Relaxed crystal structures

Rb3ThF7 (Cm), relaxed in r2SCAN:
{"group": "Cm", "cell": {"a": 9.107, "b": 8.682, "c": 7.465, "beta": 124.67}, "sites": [["Rb", "2a", 0, 0, 0], ["Rb", "4b", 0.0038, 0.2656, 0.5175], ["Th", "2a", 0.4566, 0, 0.9829], ["F", "2a", 0.1479, 0, 0.7616], ["F", "2a", 0.3659, 0, 0.2139], ["F", "2a", 0.6394, 0, 0.863], ["F", "4b", 0.133, 0.3143, 0.2311], ["F", "4b", 0.372, 0.2186, 0.774]]}

K3ThF7 (Cm), relaxed in r2SCAN:
{"group": "Cm", "cell": {"a": 8.767, "b": 8.374, "c": 7.21, "beta": 125.08}, "sites": [["K", "2a", 0, 0, 0], ["K", "4b", 0.0048, 0.2676, 0.5271], ["Th", "2a", 0.457, 0, 0.9909], ["F", "2a", 0.1353, 0, 0.7564], ["F", "2a", 0.3634, 0, 0.2306], ["F", "2a", 0.6476, 0, 0.8684], ["F", "4b", 0.1368, 0.305, 0.2465], ["F", "4b", 0.3695, 0.2258, 0.7734]]}

RbThF5 (C2/c), relaxed in r2SCAN:
{"group": "C2/c", "cell": {"a": 4.597, "b": 17.291, "c": 6.228, "beta": 92.84}, "sites": [["Rb", "4e", 0, 0.1809, 0.25], ["Th", "4e", 0, 0.425, 0.25], ["F", "4e", 0, 0.8914, 0.25], ["F", "8f", 0.0163, 0.3265, 0.0211], ["F", "8f", 0.2274, 0.4691, 0.5876]]}

RbThF5 (Pbcm), relaxed in r2SCAN:
{"group": "Pbcm", "cell": {"a": 7.429, "b": 8.787, "c": 7.085}, "sites": [["Rb", "4c", 0.0748, 0.25, 0], ["Th", "4d", 0.4102, 0.5827, 0.25], ["F", "4c", 0.692, 0.25, 0], ["F", "4d", 0.1082, 0.5406, 0.25], ["F", "4d", 0.4129, 0.3095, 0.25], ["F", "8e", 0.3429, 0.0392, 0.055]]}

RbThF5 (P21/c), relaxed in r2SCAN:
{"group": "P2_1/c", "cell": {"a": 7.839, "b": 7.241, "c": 9, "beta": 117.28}, "sites": [["Rb", "4e", 0.0505, 0.0805, 0.3261], ["Th", "4e", 0.419, 0.6562, 0.6408], ["F", "4e", 0.1011, 0.6894, 0.51], ["F", "4e", 0.3271, 0.134, 0.2179], ["F", "4e", 0.3285, 0.077, 0.929], ["F", "4e", 0.3333, 0.5202, 0.1435], ["F", "4e", 0.3582, 0.7052, 0.8752]]}

RbThF5 (P21/c), relaxed in PBE0:
{"group": "P2_1/c", "cell": {"a": 8.223, "b": 7.26, "c": 8.964, "beta": 118.1}, "sites": [["Rb", "4e", 0.0802, 0.1336, 0.3494], ["Th", "4e", 0.4191, 0.656, 0.6388], ["F", "4e", 0.1142, 0.6881, 0.5015], ["F", "4e", 0.3309, 0.1388, 0.2116], ["F", "4e", 0.3371, 0.0733, 0.9255], ["F", "4e", 0.3455, 0.5232, 0.1429], ["F", "4e", 0.3684, 0.7024, 0.8755]]}
